Relaxed point defects in BiGaTeO6 (P-31c)

Each is one defect in a periodic cell, named by the atoms that it adds and removes. Nearby atoms may have rearranged, and its site needn't be the most stable one. Unless it was free, the lattice is the bulk crystal's, which may come from another functional.

One interstitial Bi atom (Bi9Ga8O48Te8, charge +2, atomic moments summing to 0.8 μB), loosely relaxed in r2SCAN+rVV10:
73
Lattice="0 0 9.955 10.3104 0 0 5.1552 8.9291 0" pbc="T T T"
Bi 5.153 8.923 0.02
Bi 5.01 3.13 0.095
O 9.718 4.503 1.342
O 9.39 7.218 1.341
O 1.97 0.064 1.375
O 9.281 1.647 1.411
O 1.691 2.806 1.434
O 11.91 6.177 1.397
O 7.04 0.067 1.47
O 6.752 6.062 1.479
O 4.277 7.26 1.462
O 4.287 1.595 1.62
O 6.795 2.917 1.719
O 4.418 4.511 1.742
Te 2.584 1.487 2.531
Ga 10.312 2.932 2.473
Te 10.333 5.959 2.477
Ga 7.733 7.475 2.46
Ga 12.938 7.468 2.51
Te 7.736 1.486 2.574
Te 5.188 6.009 2.622
Ga 5.192 3.003 3.057
O 0.973 1.609 3.546
O 10.928 4.486 3.518
O 8.751 6.15 3.509
O 3.248 0.021 3.572
O 8.414 0.031 3.603
O 8.716 2.774 3.616
O 11.278 7.208 3.554
O 6.132 7.331 3.602
O 3.428 2.796 3.691
O 3.582 6.18 3.66
O 6.188 1.563 3.757
O 5.87 4.611 3.786
Bi 10.307 0.027 4.985
Bi 7.874 4.531 4.968
Bi 12.767 4.53 4.969
Bi 10.313 8.774 4.975
O 4.186 1.625 6.098
O 4.48 4.486 6.124
O 6.807 2.813 6.17
O 11.848 2.786 6.326
O 9.351 1.635 6.4
O 9.697 4.405 6.378
O 6.829 6.131 6.385
O 11.95 6.165 6.411
O 9.299 7.228 6.407
O 14.49 7.329 6.405
O 7.068 8.859 6.367
O 12.215 8.867 6.4
Te 5.137 2.965 7.03
Ga 2.567 1.455 7.352
Ga 7.701 1.487 7.433
Te 10.296 2.919 7.446
Ga 10.306 5.922 7.433
Ga 5.145 5.956 7.378
Te 7.71 7.433 7.472
Te 12.908 7.45 7.477
O 3.559 2.882 8.172
O 5.944 1.669 8.273
O 5.828 4.368 8.251
O 11.247 1.649 8.522
O 8.677 2.842 8.509
O 10.887 4.396 8.545
O 13.808 6.09 8.503
O 8.439 8.895 8.495
O 8.694 6.159 8.583
O 11.306 7.209 8.58
O 6.135 7.261 8.552
O 13.494 8.899 8.591
Bi 12.628 4.579 9.928
Bi 10.346 8.687 9.915
Bi 7.95 4.567 9.951

One interstitial Te atom (Bi8Ga8O48Te9, charge +6), loosely relaxed in r2SCAN+rVV10:
73
Lattice="0 0 9.955 10.3104 0 0 5.1552 8.9291 0" pbc="T T T"
Te 5.159 2.967 0.133
O 1.991 0.051 1.32
O 4.355 1.681 1.291
O 9.284 1.671 1.332
O 6.68 2.924 1.284
O 4.453 4.305 1.292
O 4.214 7.201 1.328
O 7.025 0.063 1.386
O 1.699 2.819 1.396
O 9.832 4.504 1.401
O 6.746 6.054 1.397
O 11.796 6.257 1.4
O 9.295 7.084 1.407
Te 7.766 1.439 2.458
Te 2.521 1.479 2.459
Ga 10.316 2.942 2.465
Te 5.177 6.012 2.461
Ga 7.702 7.453 2.472
Ga 12.907 7.461 2.462
Te 10.307 5.947 2.604
Ga 5.152 2.987 2.989
O 3.335 0.053 3.435
O 8.59 2.87 3.42
O 3.522 6 3.415
O 8.419 0.02 3.532
O 0.956 1.606 3.521
O 6.066 7.304 3.525
O 6.215 1.618 3.577
O 3.441 2.734 3.583
O 10.967 4.478 3.618
O 5.798 4.588 3.59
O 8.699 6.107 3.614
O 11.248 7.262 3.609
Bi 10.306 0.006 4.97
Bi 7.825 4.505 4.979
Bi 12.802 4.52 4.978
Bi 10.31 8.832 4.976
O 9.673 4.419 6.333
O 11.97 6.163 6.332
O 9.306 7.287 6.333
O 4.122 1.709 6.393
O 9.401 1.663 6.368
O 6.773 2.716 6.401
O 4.584 4.509 6.392
O 14.494 7.317 6.367
O 7.052 8.89 6.355
O 11.961 2.94 6.526
O 6.877 6.034 6.523
O 12.123 8.892 6.509
Te 5.155 2.977 7.244
Ga 10.315 5.958 7.324
Te 7.734 7.485 7.45
Ga 7.81 1.429 7.483
Ga 2.487 1.455 7.474
Te 10.277 2.962 7.457
Ga 5.173 6.048 7.477
Te 12.927 7.424 7.451
O 3.271 0.016 8.5
O 8.661 2.841 8.501
O 3.523 6.082 8.495
O 11.215 1.699 8.566
O 10.737 4.467 8.593
O 8.808 6.335 8.585
O 11.387 7.081 8.577
O 6.175 7.298 8.566
O 13.537 8.863 8.576
O 5.908 1.732 8.74
O 3.708 2.939 8.742
O 5.841 4.242 8.745
Bi 0.003 0.001 9.929
Bi 8.153 4.681 9.918
Bi 12.5 4.72 9.918
Bi 10.272 8.455 9.915

One interstitial Te atom (Bi8Ga8O48Te9, charge +4), loosely relaxed in r2SCAN+rVV10:
73
Lattice="0 0 9.955 10.3104 0 0 5.1552 8.9291 0" pbc="T T T"
Te 5.16 2.964 0.211
O 1.979 0.065 1.362
O 7.027 0.068 1.417
O 9.278 1.659 1.368
O 1.702 2.817 1.437
O 9.767 4.499 1.355
O 6.748 6.053 1.431
O 11.84 6.193 1.357
O 4.232 7.202 1.361
O 9.331 7.151 1.363
O 4.291 1.656 1.549
O 6.736 2.891 1.515
O 4.469 4.378 1.51
Te 2.542 1.484 2.522
Te 7.753 1.455 2.511
Ga 10.308 2.941 2.468
Te 10.31 5.947 2.527
Te 5.173 5.99 2.512
Ga 7.707 7.462 2.473
Ga 12.914 7.454 2.457
Ga 5.149 2.981 3.086
O 3.266 0.031 3.535
O 8.424 0.01 3.547
O 0.945 1.609 3.546
O 8.641 2.822 3.511
O 3.538 6.065 3.5
O 11.257 7.238 3.548
O 6.073 7.307 3.545
O 10.941 4.485 3.562
O 8.719 6.126 3.552
O 6.214 1.59 3.679
O 3.415 2.759 3.692
O 5.821 4.595 3.687
Bi 10.304 0.003 4.982
Bi 7.838 4.517 4.984
Bi 12.787 4.531 4.986
Bi 10.313 8.812 4.982
O 4.179 1.658 6.264
O 6.785 2.794 6.273
O 4.519 4.483 6.27
O 9.384 1.659 6.385
O 11.917 2.877 6.431
O 9.694 4.422 6.36
O 6.843 6.092 6.445
O 11.958 6.185 6.366
O 9.293 7.272 6.365
O 14.506 7.302 6.391
O 7.051 8.903 6.376
O 12.199 8.888 6.421
Te 5.154 2.973 7.179
Ga 2.559 1.486 7.444
Te 10.297 2.948 7.449
Ga 10.313 5.959 7.364
Te 7.707 7.473 7.448
Ga 7.745 1.477 7.454
Ga 5.161 5.964 7.461
Te 12.93 7.453 7.451
O 5.999 1.679 8.445
O 3.614 2.891 8.447
O 8.684 2.867 8.5
O 5.833 4.337 8.483
O 13.799 6.092 8.502
O 8.428 8.913 8.505
O 11.24 1.695 8.555
O 10.83 4.46 8.576
O 8.755 6.256 8.57
O 11.343 7.17 8.564
O 6.155 7.276 8.562
O 13.532 8.891 8.569
Bi 0.006 0.003 9.942
Bi 12.567 4.646 9.894
Bi 8.062 4.658 9.898
Bi 10.296 8.554 9.894

One interstitial Te atom (Bi8Ga8O48Te9, charge +5, atomic moments summing to 0.9 μB), loosely relaxed in r2SCAN+rVV10:
73
Lattice="0 0 9.955 10.3104 0 0 5.1552 8.9291 0" pbc="T T T"
Te 5.16 2.966 0.155
O 1.982 0.058 1.348
O 4.231 7.208 1.348
O 7.027 0.06 1.403
O 4.305 1.675 1.444
O 9.282 1.661 1.355
O 1.694 2.818 1.421
O 6.716 2.894 1.407
O 4.472 4.359 1.406
O 9.801 4.502 1.374
O 6.754 6.056 1.416
O 11.823 6.223 1.375
O 9.317 7.12 1.383
Te 7.754 1.447 2.484
Te 2.531 1.485 2.496
Ga 10.308 2.939 2.47
Te 5.18 5.997 2.484
Ga 7.706 7.461 2.476
Ga 12.917 7.458 2.459
Te 10.311 5.947 2.562
Ga 5.145 2.981 3.029
O 3.303 0.045 3.491
O 8.419 0.018 3.542
O 0.949 1.607 3.54
O 8.608 2.849 3.465
O 3.534 6.03 3.456
O 6.072 7.299 3.539
O 6.208 1.601 3.629
O 3.424 2.755 3.645
O 10.949 4.48 3.588
O 5.814 4.585 3.636
O 8.714 6.122 3.579
O 11.26 7.245 3.576
Bi 10.303 0.001 4.979
Bi 7.833 4.515 4.98
Bi 12.79 4.531 4.981
Bi 10.315 8.814 4.978
O 4.157 1.672 6.316
O 6.787 2.766 6.326
O 9.692 4.418 6.342
O 4.541 4.495 6.324
O 11.958 6.187 6.347
O 9.289 7.271 6.345
O 9.395 1.659 6.381
O 14.498 7.308 6.388
O 7.048 8.896 6.373
O 11.95 2.905 6.477
O 6.848 6.056 6.488
O 12.161 8.903 6.468
Te 5.156 2.972 7.192
Ga 10.311 5.96 7.346
Te 7.714 7.473 7.45
Ga 2.535 1.469 7.467
Ga 7.775 1.464 7.48
Te 10.295 2.954 7.45
Ga 5.157 5.996 7.484
Te 12.924 7.446 7.453
O 8.682 2.861 8.502
O 13.802 6.088 8.503
O 8.428 8.918 8.504
O 5.978 1.712 8.564
O 11.235 1.7 8.562
O 3.658 2.891 8.567
O 5.821 4.301 8.595
O 10.795 4.466 8.578
O 8.775 6.285 8.574
O 11.354 7.139 8.567
O 6.16 7.283 8.569
O 13.533 8.881 8.577
Bi 0.006 0.005 9.939
Bi 8.111 4.671 9.913
Bi 12.528 4.679 9.913
Bi 10.284 8.505 9.911

One interstitial Te atom (Bi8Ga8O48Te9, charge +3, atomic moments summing to 0.8 μB), loosely relaxed in r2SCAN+rVV10:
73
Lattice="0 0 9.955 10.3104 0 0 5.1552 8.9291 0" pbc="T T T"
Bi 10.306 0.01 0.004
Te 4.813 3.113 0.136
O 9.732 4.547 1.337
O 1.944 0.091 1.382
O 7.054 0.061 1.431
O 9.262 1.696 1.377
O 1.666 2.84 1.438
O 11.901 6.195 1.387
O 4.296 7.229 1.426
O 9.412 7.259 1.366
O 4.221 1.672 1.505
O 6.796 6.069 1.479
O 6.723 2.901 1.645
O 4.523 4.458 1.672
Te 2.539 1.521 2.53
Te 7.722 1.496 2.524
Ga 10.283 2.966 2.475
Te 10.331 5.988 2.498
Ga 7.754 7.507 2.451
Ga 12.966 7.473 2.487
Te 5.234 6.018 2.596
Ga 5.218 3.016 3.065
O 3.276 0.076 3.534
O 10.929 4.506 3.533
O 8.762 6.194 3.539
O 8.437 0.052 3.551
O 0.948 1.639 3.563
O 8.656 2.821 3.563
O 3.602 6.139 3.595
O 11.316 7.222 3.557
O 6.15 7.339 3.592
O 6.176 1.545 3.714
O 3.444 2.813 3.655
O 5.87 4.623 3.785
Bi 10.297 0.004 4.984
Bi 12.783 4.531 4.971
Bi 7.88 4.554 4.978
Bi 10.31 8.766 4.975
O 4.192 1.621 6.14
O 6.824 2.838 6.21
O 4.487 4.449 6.233
O 9.38 1.636 6.378
O 11.904 2.81 6.368
O 9.724 4.395 6.366
O 11.939 6.162 6.392
O 9.273 7.207 6.403
O 14.496 7.286 6.398
O 7.051 8.825 6.37
O 12.228 8.866 6.37
O 6.816 6.056 6.466
Te 5.169 2.92 7.093
Ga 2.563 1.414 7.36
Ga 7.738 1.472 7.423
Te 10.314 2.915 7.436
Ga 5.129 5.93 7.446
Ga 10.296 5.925 7.422
Te 12.911 7.443 7.449
Te 7.696 7.411 7.493
O 5.992 1.633 8.296
O 3.602 2.788 8.287
O 5.755 4.313 8.439
O 11.255 1.651 8.522
O 8.699 2.836 8.492
O 13.777 6.083 8.508
O 8.429 8.871 8.501
O 10.872 4.411 8.553
O 8.694 6.141 8.598
O 11.314 7.196 8.568
O 6.122 7.254 8.58
O 13.506 8.883 8.564
Bi 12.554 4.644 9.921
Bi 10.378 8.692 9.887
Bi 7.951 4.531 9.952

O in place of one Ga atom (Bi8Ga7O49Te8, charge +1), loosely relaxed in r2SCAN+rVV10:
72
Lattice="0 0 9.955 10.3104 0 0 5.1552 8.9291 0" pbc="T T T"
Bi 10.304 8.907 0.019
O 9.256 1.596 1.276
O 3.966 1.684 1.344
O 6.732 2.825 1.346
O 11.777 2.785 1.313
O 10.053 4.325 1.31
O 7.095 0.09 1.385
O 4.413 4.535 1.4
O 6.724 6.034 1.386
O 9.425 7.037 1.383
O 4.251 7.287 1.407
O 7.019 8.918 1.403
O 11.974 6.149 1.498
O 10.518 3.165 1.932
Ga 5.063 2.965 2.416
Ga 7.763 7.328 2.435
Te 7.727 1.585 2.479
Te 5.139 5.951 2.495
Ga 12.931 7.546 2.512
Te 2.509 1.387 2.58
Te 10.44 5.971 2.65
O 6.054 1.624 3.466
O 3.426 2.771 3.535
O 8.522 2.898 3.538
O 8.738 5.984 3.535
O 6.132 7.214 3.545
O 8.492 8.849 3.478
O 8.407 0.136 3.559
O 5.733 4.465 3.554
O 3.578 6.187 3.59
O 11.24 7.415 3.588
O 1.016 1.497 3.653
O 11.098 4.653 3.765
Bi 0.007 0.001 4.947
Bi 7.697 4.401 4.937
Bi 5.159 0.09 5.002
Bi 2.621 4.476 4.994
O 1.93 0.016 6.396
O 4.206 1.724 6.432
O 9.392 1.657 6.389
O 6.735 2.794 6.416
O 11.903 2.872 6.433
O 9.589 4.43 6.382
O 11.96 6.108 6.423
O 6.807 6.187 6.419
O 9.34 7.341 6.392
O 14.458 7.261 6.424
O 12.213 8.884 6.398
O 4.562 4.455 6.48
Ga 10.274 5.959 7.444
Ga 2.565 1.531 7.509
Ga 7.738 1.472 7.463
Te 5.169 2.978 7.518
Te 10.283 2.989 7.452
Ga 5.188 5.981 7.492
Te 12.876 7.429 7.466
Te 7.741 7.492 7.461
O 8.681 2.832 8.522
O 10.93 4.448 8.533
O 8.63 6.163 8.534
O 13.558 8.878 8.542
O 6.062 1.627 8.566
O 11.202 1.676 8.56
O 3.568 2.894 8.586
O 5.902 4.43 8.617
O 13.829 6.15 8.59
O 11.291 7.294 8.562
O 6.13 7.352 8.56
O 8.41 8.927 8.566
Bi 7.703 4.438 9.912
Bi 12.902 4.607 9.895
Bi 15.422 8.916 9.945

O in place of one Ga atom (Bi8Ga7O49Te8, charge -1), loosely relaxed in r2SCAN+rVV10:
72
Lattice="0 0 9.955 10.3104 0 0 5.1552 8.9291 0" pbc="T T T"
Bi 5.143 0.159 0.032
Bi 10.292 0.068 0.1
O 9.612 4.792 0.935
O 11.961 6.102 1.266
O 9.222 1.503 1.354
O 6.736 2.743 1.411
O 4.501 4.518 1.41
O 6.749 6.139 1.389
O 4.25 7.281 1.435
O 9.408 7.452 1.376
O 12.125 8.922 1.443
O 3.974 1.746 1.476
O 1.839 0.1 1.599
O 11.877 2.87 1.695
Te 10.275 5.952 2.202
Te 7.735 1.481 2.495
Ga 5.126 2.967 2.522
O 10.693 3.198 2.459
Te 5.178 5.958 2.488
Ga 7.75 7.448 2.485
Ga 12.874 7.414 2.458
Te 2.559 1.45 2.768
O 10.995 4.371 3.262
O 8.742 5.998 3.366
O 6.045 1.541 3.519
O 11.237 7.026 3.498
O 5.848 4.492 3.55
O 3.583 6.077 3.556
O 6.118 7.227 3.588
O 8.56 8.88 3.61
O 13.467 8.912 3.584
O 8.48 2.745 3.66
O 3.529 2.837 3.71
O 1.201 1.469 4.013
Bi 7.786 4.419 4.877
Bi 10.433 8.824 4.945
Bi 12.879 4.497 5.035
Bi 15.417 8.893 4.988
O 6.771 2.848 6.328
O 4.404 4.387 6.327
O 9.754 4.426 6.325
O 7.149 0.01 6.423
O 4.286 1.556 6.365
O 9.475 1.665 6.43
O 1.697 2.856 6.441
O 6.732 6.129 6.367
O 11.919 6.23 6.425
O 9.257 7.279 6.379
O 6.994 8.875 6.427
O 14.419 7.242 6.472
Te 5.168 2.932 7.384
Ga 2.596 1.424 7.465
Ga 7.805 1.53 7.463
Te 10.385 3.015 7.464
Ga 5.112 5.932 7.466
Ga 10.267 5.989 7.471
Te 7.661 7.397 7.467
Te 12.852 7.48 7.545
O 6.156 1.72 8.498
O 3.62 2.742 8.507
O 8.762 2.904 8.5
O 5.734 4.406 8.462
O 11.056 4.496 8.495
O 8.594 6.061 8.493
O 11.284 1.747 8.595
O 13.733 6.09 8.598
O 6.098 7.237 8.565
O 11.22 7.396 8.565
O 8.355 8.832 8.561
O 13.564 8.908 8.611
Bi 2.608 4.442 9.894
Bi 7.678 4.434 9.945

O in place of one Ga atom (Bi8Ga7O49Te8, charge -3), loosely relaxed in r2SCAN+rVV10:
72
Lattice="0 0 9.955 10.3104 0 0 5.1552 8.9291 0" pbc="T T T"
Bi 10.281 0.156 0.013
Bi 5.234 0.031 0.121
Bi 7.977 4.242 0.125
Bi 12.772 4.393 0.105
O 9.084 2.142 0.359
O 1.734 2.689 1.281
O 9.79 4.638 1.29
O 4.446 4.49 1.43
O 6.798 6.009 1.432
O 11.996 6.183 1.444
O 7.058 8.912 1.404
O 7.165 0.14 1.518
O 4.191 1.568 1.48
O 4.299 7.305 1.452
O 9.475 7.323 1.452
O 6.818 2.835 1.601
O 9.429 1.715 1.737
Ga 7.791 7.412 2.444
Te 2.473 1.484 2.494
Ga 5.094 2.946 2.533
Te 5.187 5.939 2.47
Te 10.393 5.911 2.506
Ga 12.941 7.51 2.536
Te 7.741 1.572 2.738
O 3.253 0.01 3.543
O 8.766 6.081 3.541
O 6.043 1.574 3.645
O 3.442 2.79 3.56
O 5.752 4.479 3.6
O 11.115 4.625 3.641
O 3.611 6.149 3.577
O 6.161 7.188 3.566
O 11.248 7.343 3.562
O 8.443 0.056 3.697
O 1.017 1.498 3.664
O 8.476 2.828 3.89
Bi 12.874 4.503 4.912
Bi 7.704 4.529 4.987
Bi 5.293 8.896 4.954
Bi 10.225 8.883 4.969
O 9.444 1.589 6.329
O 6.718 2.838 6.343
O 9.716 4.448 6.267
O 4.258 1.707 6.436
O 1.648 2.834 6.351
O 11.958 6.132 6.414
O 9.299 7.265 6.443
O 7.165 8.913 6.444
O 12.189 8.866 6.388
O 4.522 4.477 6.451
O 6.765 6.224 6.502
O 14.471 7.284 6.454
Te 10.328 2.969 7.335
Ga 7.721 1.478 7.371
Ga 2.632 1.515 7.499
Te 5.183 3.031 7.504
Ga 10.297 5.938 7.477
Te 12.88 7.432 7.493
Ga 5.148 5.981 7.587
Te 7.742 7.459 7.576
O 8.651 2.958 8.228
O 6.118 1.706 8.543
O 11.23 1.666 8.456
O 10.948 4.384 8.487
O 13.525 8.92 8.532
O 3.576 2.86 8.581
O 5.859 4.445 8.598
O 8.661 6.116 8.589
O 13.789 6.153 8.611
O 11.283 7.283 8.56
O 6.127 7.399 8.634
O 8.456 8.915 8.62

O in place of one Ga atom (Bi8Ga7O49Te8, charge -5), loosely relaxed in r2SCAN+rVV10:
72
Lattice="0 0 9.955 10.3104 0 0 5.1552 8.9291 0" pbc="T T T"
Bi 7.732 4.332 0.004
Bi 10.321 0.069 0.09
Bi 2.595 4.387 0.108
Bi 5.087 0.045 0.188
O 9.656 5.208 0.396
O 9.601 3.875 1.142
O 9.231 1.4 1.398
O 1.727 2.819 1.407
O 4.578 4.492 1.434
O 4.323 7.275 1.42
O 1.859 0.079 1.493
O 4.125 1.659 1.525
O 6.742 2.69 1.476
O 12.179 5.941 1.488
O 6.848 6.089 1.458
O 9.425 7.594 1.536
O 12.15 8.896 1.512
Te 7.764 1.469 2.545
Te 5.242 5.956 2.49
Ga 12.908 7.388 2.499
Ga 7.838 7.497 2.533
Te 2.455 1.575 2.578
Ga 5.145 2.937 2.586
Te 10.367 5.664 2.583
O 6.114 7.295 3.547
O 3.229 0.13 3.643
O 6.085 1.531 3.603
O 3.459 2.885 3.62
O 5.879 4.495 3.586
O 3.685 6.117 3.582
O 11.344 7.145 3.619
O 13.541 8.914 3.621
O 0.975 1.555 3.709
O 8.504 2.756 3.668
O 8.641 6.225 3.75
O 10.999 4.441 3.939
Bi 0.027 0.011 4.916
Bi 7.827 4.476 4.912
Bi 10.331 8.767 4.883
Bi 12.834 4.535 4.996
O 6.71 6.186 6.307
O 4.323 1.597 6.387
O 9.446 1.644 6.388
O 1.664 2.796 6.352
O 6.801 2.84 6.375
O 4.52 4.372 6.366
O 9.669 4.41 6.43
O 11.869 6.203 6.433
O 9.296 7.28 6.421
O 14.384 7.259 6.4
O 7.086 8.908 6.354
O 12.203 8.905 6.432
Ga 2.659 1.448 7.44
Ga 7.77 1.497 7.45
Te 5.206 2.956 7.444
Te 10.391 2.958 7.437
Ga 5.091 5.935 7.436
Te 7.661 7.421 7.427
Te 12.838 7.446 7.523
Ga 10.264 5.942 7.558
O 11.148 4.394 8.43
O 8.514 6.052 8.418
O 0.988 1.658 8.506
O 3.632 2.73 8.525
O 8.801 2.806 8.506
O 5.751 4.453 8.507
O 6.071 7.297 8.488
O 8.342 8.827 8.55
O 6.191 1.765 8.558
O 13.764 6.127 8.554
O 11.249 7.298 8.614
O 13.542 8.896 8.57

O in place of one Ga atom (Bi8Ga7O49Te8, charge -2, atomic moments summing to 0.9 μB), loosely relaxed in r2SCAN+rVV10:
72
Lattice="0 0 9.955 10.3104 0 0 5.1552 8.9291 0" pbc="T T T"
Bi 5.207 0.05 0.095
Bi 7.824 4.4 0.1
Bi 12.839 4.4 0.072
O 9.349 2.284 0.603
O 1.748 2.735 1.269
O 9.67 4.706 1.251
O 1.93 0.005 1.381
O 4.504 4.508 1.42
O 6.79 6.076 1.418
O 11.977 6.152 1.427
O 4.297 7.301 1.449
O 7.12 0.127 1.538
O 4.194 1.601 1.487
O 9.471 7.372 1.459
O 6.823 2.796 1.588
O 9.402 1.495 1.705
Te 2.479 1.527 2.483
Ga 5.085 2.98 2.542
Te 10.366 5.923 2.48
Te 5.189 5.952 2.494
Ga 7.793 7.458 2.468
Ga 12.924 7.48 2.522
Te 7.647 1.539 2.777
O 8.753 6.12 3.538
O 3.234 0.058 3.555
O 0.995 1.524 3.612
O 3.424 2.844 3.553
O 5.806 4.498 3.593
O 11.039 4.61 3.614
O 3.597 6.125 3.566
O 6.14 7.231 3.562
O 11.254 7.318 3.554
O 8.409 0.046 3.696
O 5.989 1.594 3.694
O 8.492 2.802 3.824
Bi 12.792 4.503 4.91
Bi 0.122 0.024 4.955
Bi 7.764 4.51 4.983
Bi 10.226 8.844 4.991
O 9.72 4.424 6.336
O 9.425 1.62 6.361
O 4.28 1.667 6.423
O 1.632 2.803 6.359
O 6.758 2.869 6.373
O 4.495 4.439 6.396
O 11.956 6.161 6.424
O 9.318 7.218 6.442
O 14.471 7.323 6.438
O 7.169 8.884 6.423
O 12.188 8.9 6.411
O 6.77 6.191 6.468
Ga 7.729 1.501 7.419
Te 10.342 2.948 7.398
Ga 2.643 1.488 7.477
Te 5.178 3.024 7.475
Ga 10.334 5.92 7.514
Ga 5.113 5.955 7.49
Te 7.759 7.423 7.528
Te 12.883 7.462 7.497
O 8.706 2.904 8.378
O 0.946 1.619 8.469
O 11 4.372 8.517
O 8.383 0.004 8.562
O 6.118 1.735 8.551
O 3.58 2.828 8.555
O 5.807 4.467 8.564
O 8.652 6.089 8.588
O 13.808 6.179 8.583
O 6.153 7.321 8.609
O 11.286 7.297 8.575
O 8.433 8.869 8.605
Bi 5.268 8.88 9.891

O in place of one Ga atom (Bi8Ga7O49Te8, charge -4, atomic moments summing to 0.9 μB), loosely relaxed in r2SCAN+rVV10:
72
Lattice="0 0 9.955 10.3104 0 0 5.1552 8.9291 0" pbc="T T T"
Bi 7.895 4.446 0.015
Bi 10.305 0.114 0.093
Bi 12.569 4.411 0.131
Bi 10.27 8.81 0.157
O 10.184 4.388 0.355
O 9.227 1.571 1.296
O 1.725 2.676 1.359
O 6.795 2.839 1.4
O 4.4 4.506 1.406
O 6.737 6.04 1.435
O 9.332 7.219 1.43
O 4.253 7.322 1.431
O 7.009 0.071 1.484
O 4.173 1.524 1.454
O 12.016 6.109 1.526
O 7.04 8.893 1.458
O 9.574 4.205 1.689
Ga 5.112 2.943 2.422
Te 2.493 1.46 2.525
Te 7.8 1.586 2.491
Te 5.122 5.941 2.459
Ga 7.754 7.383 2.523
Ga 12.881 7.515 2.532
Te 10.374 5.84 2.737
O 6.125 1.652 3.528
O 8.433 0.096 3.571
O 3.497 2.754 3.556
O 5.715 4.473 3.55
O 3.577 6.162 3.585
O 6.07 7.214 3.562
O 8.442 8.925 3.569
O 1.025 1.48 3.672
O 8.534 2.834 3.669
O 8.616 6.075 3.72
O 11.262 7.393 3.662
O 11.122 4.581 3.942
Bi 0.038 -0.001 4.91
Bi 5.181 0.085 4.931
Bi 7.631 4.394 4.931
Bi 2.66 4.438 4.984
O 11.894 2.767 6.287
O 9.54 4.419 6.32
O 12.001 6.165 6.326
O 9.377 1.621 6.363
O 4.224 1.719 6.441
O 6.727 2.74 6.44
O 6.806 6.173 6.431
O 9.331 7.358 6.379
O 7.078 8.918 6.414
O 12.253 8.859 6.418
O 4.614 4.432 6.492
O 4.205 7.26 6.458
Te 10.3 2.975 7.345
Ga 10.315 5.971 7.338
Ga 7.725 1.437 7.499
Ga 2.587 1.522 7.489
Te 12.92 7.398 7.495
Te 7.735 7.464 7.479
Te 5.179 2.964 7.571
Ga 5.191 5.945 7.579
O 11.124 4.444 8.213
O 11.219 1.728 8.495
O 8.721 2.836 8.46
O 8.701 6.148 8.491
O 11.305 7.237 8.521
O 6.082 1.628 8.608
O 3.559 2.845 8.588
O 5.915 4.401 8.63
O 13.809 6.101 8.586
O 6.181 7.297 8.603
O 8.387 8.911 8.569
O 13.554 8.868 8.583

O in place of one Bi atom (Bi7Ga8O49Te8, charge +1), loosely relaxed in r2SCAN+rVV10:
72
Lattice="0 0 9.955 10.3104 0 0 5.1552 8.9291 0" pbc="T T T"
O 5.539 8.903 0.194
O 6.587 8.889 0.792
O 7.046 0.024 1.44
O 4.12 1.65 1.438
O 1.665 2.784 1.401
O 6.806 2.768 1.405
O 4.512 4.47 1.433
O 9.659 4.524 1.416
O 6.782 6.12 1.425
O 11.913 6.123 1.389
O 4.23 7.231 1.419
O 9.331 1.664 1.457
O 9.372 7.254 1.482
Te 7.752 1.47 2.479
Ga 5.233 2.994 2.507
Ga 10.283 2.986 2.46
Te 10.367 5.944 2.494
Te 5.154 5.959 2.467
Ga 12.921 7.457 2.466
Te 2.618 1.678 2.596
Ga 7.773 7.253 2.623
O 3.076 0.018 3.328
O 11.051 4.47 3.534
O 6.077 7.273 3.547
O 8.406 0.037 3.588
O 6.161 1.628 3.575
O 0.986 1.652 3.554
O 8.633 2.847 3.568
O 5.891 4.533 3.558
O 3.557 6.066 3.564
O 11.281 7.232 3.588
O 3.583 2.849 3.678
O 8.796 6.033 3.659
Bi 7.749 4.407 5.032
Bi 10.364 8.906 5.019
Bi 15.44 8.912 5.025
Bi 12.873 4.561 5.058
O 14.438 7.281 6.35
O 7.128 8.884 6.342
O 12.145 8.891 6.335
O 4.251 1.648 6.408
O 9.371 1.673 6.377
O 6.754 2.829 6.395
O 11.928 2.858 6.389
O 4.496 4.43 6.363
O 9.657 4.412 6.37
O 6.839 6.084 6.37
O 11.939 6.155 6.396
O 9.342 7.295 6.416
Ga 2.579 1.467 7.48
Ga 7.74 1.473 7.503
Te 10.314 2.947 7.481
Te 5.147 2.976 7.465
Ga 10.29 5.938 7.482
Ga 5.139 5.964 7.462
Te 7.731 7.439 7.468
Te 12.875 7.475 7.485
O 6.065 1.676 8.543
O 11.249 1.662 8.507
O 3.552 2.852 8.526
O 8.697 2.876 8.511
O 5.811 4.429 8.532
O 10.983 4.427 8.53
O 8.644 6.108 8.535
O 13.773 6.088 8.481
O 6.124 7.28 8.455
O 11.266 7.277 8.549
O 13.474 8.898 8.517
O 8.396 8.877 8.57
Bi 7.738 4.446 9.929
Bi 2.601 4.506 9.898
Bi 10.374 8.907 9.943
